Relaxed structures from a DFT study of 4H-SiC (P63mc) with Sn on 1.56% of the Si sites (7.6×10²⁰ cm⁻³); periodic array of neutral dopants, site beside 4 C (hexagonal), at the undoped r2SCAN lattice

They can include metastable forms, forms that only their symmetry keeps from distorting, and reference structures, such as a clean host or a free molecule. Many lattices were held, and may come from another functional.

A doped cell (64 C, 63 Si and 1 Sn atoms), relaxed in r2SCAN on the undoped crystal's lattice:
128
Lattice="0 0 10.0772 12.3113 0 0 -6.1556 10.6619 0" pbc="T T T"
Si -1.539 2.667 0.003
Si -3.078 5.331 -0.001
Si 0 5.331 -0.001
Si -4.616 7.996 0.003
Si -1.539 7.997 -0.001
Si 1.538 7.996 0.003
C 0.161 0.093 1.824
C 9.072 0.093 1.824
C 4.617 7.81 1.824
C 3.103 0.003 1.886
C 6.13 0.003 1.886
C -1.539 2.664 1.893
C 1.554 2.686 1.886
C 4.617 2.665 1.882
C 7.679 2.686 1.886
C -3.077 5.331 1.888
C 0 5.331 1.888
C 3.067 5.308 1.886
C 6.166 5.308 1.886
C -4.618 7.997 1.893
C -1.539 7.996 1.888
C 1.54 7.997 1.893
Si 0.031 1.807 2.514
Si 3.083 1.78 2.516
Si 6.15 1.78 2.516
Si 9.202 1.807 2.514
Si -1.539 4.443 2.52
Si 1.539 4.442 2.518
Si 4.617 4.436 2.516
Si 7.694 4.442 2.518
Si -3.077 7.107 2.52
Si -0.001 7.107 2.52
Si 3.067 7.066 2.514
Si 6.166 7.066 2.514
Si -4.575 9.785 2.514
Si -1.539 9.773 2.518
Si 1.497 9.785 2.514
Sn 4.617 9.773 2.527
C 0.002 1.774 4.414
C 3.079 1.777 4.411
C 6.155 1.777 4.411
C 9.232 1.774 4.414
C -1.539 4.442 4.415
C 1.537 4.443 4.411
C 4.617 4.442 4.411
C 7.696 4.443 4.411
C -3.078 7.108 4.415
C 0 7.108 4.415
C 3.081 7.108 4.414
C 6.152 7.108 4.414
C -4.618 9.776 4.414
C -1.539 9.772 4.411
C 1.54 9.776 4.414
C 4.617 9.773 4.62
Si 3.08 0 5.036
Si 6.153 0 5.036
Si -1.539 2.664 5.037
Si 1.54 2.667 5.036
Si 4.617 2.665 5.035
Si 7.693 2.667 5.036
Si -3.078 5.331 5.039
Si 0 5.331 5.039
Si 3.077 5.329 5.036
Si 6.157 5.329 5.036
Si -4.618 7.997 5.037
Si -1.539 7.996 5.039
Si 1.54 7.997 5.037
Si 0.017 0.01 5.088
Si 9.217 0.01 5.088
Si 4.617 7.977 5.088
C 3.081 0 6.922
C 6.152 0 6.922
C -1.539 2.665 6.927
C 1.541 2.669 6.922
C 4.617 2.665 6.923
C 7.693 2.669 6.922
C -3.078 5.331 6.927
C 0 5.331 6.927
C 3.076 5.328 6.922
C 6.158 5.328 6.922
C -4.617 7.997 6.927
C -1.539 7.996 6.927
C 1.54 7.997 6.927
C 0.015 0.009 6.962
C 9.218 0.009 6.962
C 4.617 7.979 6.962
Si 1.556 0.898 7.56
Si 4.617 0.889 7.554
Si 7.678 0.898 7.56
Si 10.772 0.893 7.571
Si 0.001 3.554 7.557
Si 3.078 3.554 7.554
Si 6.155 3.554 7.554
Si 9.233 3.554 7.557
Si -1.539 6.219 7.558
Si 1.539 6.219 7.557
Si 4.617 6.2 7.56
Si 7.694 6.219 7.557
Si -3.078 8.886 7.557
Si 0 8.886 7.557
Si 3.074 8.883 7.571
Si 6.159 8.883 7.571
C 1.562 0.902 9.436
C 4.617 0.89 9.446
C 7.671 0.902 9.436
C 3.079 3.553 9.446
C 6.154 3.553 9.446
C 4.617 6.192 9.436
C 10.772 0.89 9.463
C 0.001 3.553 9.453
C 9.233 3.553 9.453
C -1.539 6.219 9.453
C 1.54 6.219 9.453
C 7.694 6.219 9.453
C -3.078 8.886 9.453
C 0 8.886 9.453
C 3.077 8.884 9.463
C 6.157 8.884 9.463
Si 0.031 0.018 10.049
Si 9.202 0.018 10.049
Si 4.617 7.96 10.049
Si 3.085 0.003 10.075
Si 6.148 0.003 10.075
Si 1.545 2.671 10.075
Si 4.617 2.665 10.071
Si 7.688 2.671 10.075
Si 3.076 5.323 10.075
Si 6.157 5.323 10.075

A doped cell (64 C, 63 Si and 1 Sn atoms), relaxed in r2SCAN on the undoped crystal's lattice:
128
Lattice="0 0 10.0772 12.3113 0 0 -6.1556 10.6619 0" pbc="T T T"
Sn 0 0 0.01
Si 6.156 0 0
Si -3.078 5.331 0
Si 3.078 5.331 0
C 3.076 -0.001 1.89
C 6.156 -0.001 1.887
C 9.235 -0.001 1.89
C -1.537 2.664 1.89
C 1.537 2.664 1.89
C 4.617 2.665 1.887
C 7.695 2.665 1.887
C -3.077 5.331 1.887
C 0 5.332 1.885
C 3.077 5.331 1.887
C 6.156 5.331 1.887
C -4.617 7.998 1.89
C -1.538 7.996 1.885
C 1.538 7.996 1.885
C 4.617 7.998 1.89
C 0 0 2.098
Si 3.079 1.777 2.521
Si 6.156 1.777 2.518
Si 9.233 1.777 2.521
Si -1.539 4.445 2.518
Si 1.539 4.445 2.518
Si 4.617 4.443 2.518
Si 7.695 4.443 2.518
Si -3.076 7.107 2.518
Si 0 7.108 2.517
Si 3.076 7.107 2.518
Si 6.156 7.107 2.521
Si -1.537 9.772 2.518
Si 1.537 9.772 2.518
Si 0 1.795 2.569
Si -4.601 9.764 2.569
Si 4.601 9.764 2.569
C 0 1.793 4.45
C 3.077 1.777 4.415
C 6.156 1.777 4.413
C 9.234 1.777 4.415
C -1.539 4.447 4.409
C 1.539 4.447 4.409
C 4.617 4.442 4.413
C 7.695 4.442 4.413
C -3.074 7.106 4.409
C 0 7.108 4.411
C 3.074 7.106 4.409
C 6.156 7.109 4.415
C -4.603 9.765 4.45
C -1.535 9.771 4.409
C 1.535 9.771 4.409
C 4.603 9.765 4.45
Si 6.156 -0.001 5.035
Si -1.543 2.677 5.042
Si 1.543 2.677 5.042
Si 4.617 2.665 5.038
Si 7.695 2.665 5.038
Si -3.077 5.331 5.035
Si 0 5.333 5.036
Si 3.077 5.331 5.035
Si 6.156 5.331 5.038
Si -4.609 7.987 5.042
Si -1.537 7.996 5.036
Si 1.537 7.996 5.036
Si 4.609 7.987 5.042
Si -3.066 10.66 5.042
Si 3.066 10.66 5.042
Si 0 0 5.055
C -1.545 2.68 6.918
C 1.545 2.68 6.918
C 4.618 2.666 6.928
C 7.694 2.666 6.928
C -3.077 5.332 6.922
C 0 5.332 6.924
C 3.077 5.332 6.922
C 6.156 5.33 6.928
C -4.607 7.984 6.918
C -1.538 7.996 6.924
C 1.538 7.996 6.924
C 4.607 7.984 6.918
C -3.062 10.66 6.918
C 0 10.661 6.922
C 3.062 10.66 6.918
C 0 0 6.957
Si 1.571 0.907 7.532
Si 10.74 0.907 7.532
Si 6.156 8.848 7.532
Si 4.624 0.888 7.559
Si 7.687 0.888 7.559
Si 0 3.555 7.554
Si 3.081 3.56 7.559
Si 6.156 3.554 7.559
Si 9.23 3.56 7.559
Si -1.539 6.219 7.555
Si 1.539 6.219 7.555
Si 4.613 6.213 7.559
Si 7.698 6.213 7.559
Si -3.077 8.884 7.554
Si 0 8.885 7.555
Si 3.077 8.884 7.554
C 1.701 0.982 9.39
C 10.61 0.982 9.39
C 6.156 8.698 9.39
C 4.642 0.89 9.453
C 7.669 0.89 9.453
C 0 3.552 9.45
C 3.092 3.575 9.453
C 6.156 3.554 9.452
C 9.219 3.575 9.453
C -1.539 6.22 9.45
C 1.539 6.22 9.45
C 4.605 6.196 9.453
C 7.706 6.196 9.453
C -3.08 8.886 9.45
C 0 8.885 9.45
C 3.08 8.886 9.45
Si 3.12 0.007 10.072
Si 9.192 0.007 10.072
Si 1.566 2.698 10.072
Si 4.621 2.668 10.076
Si 7.69 2.668 10.076
Si 10.745 2.698 10.072
Si 0 5.332 10.074
Si 6.156 5.326 10.076
Si -1.538 7.996 10.074
Si 1.538 7.996 10.074
Si 4.602 7.956 10.072
Si 7.709 7.956 10.072
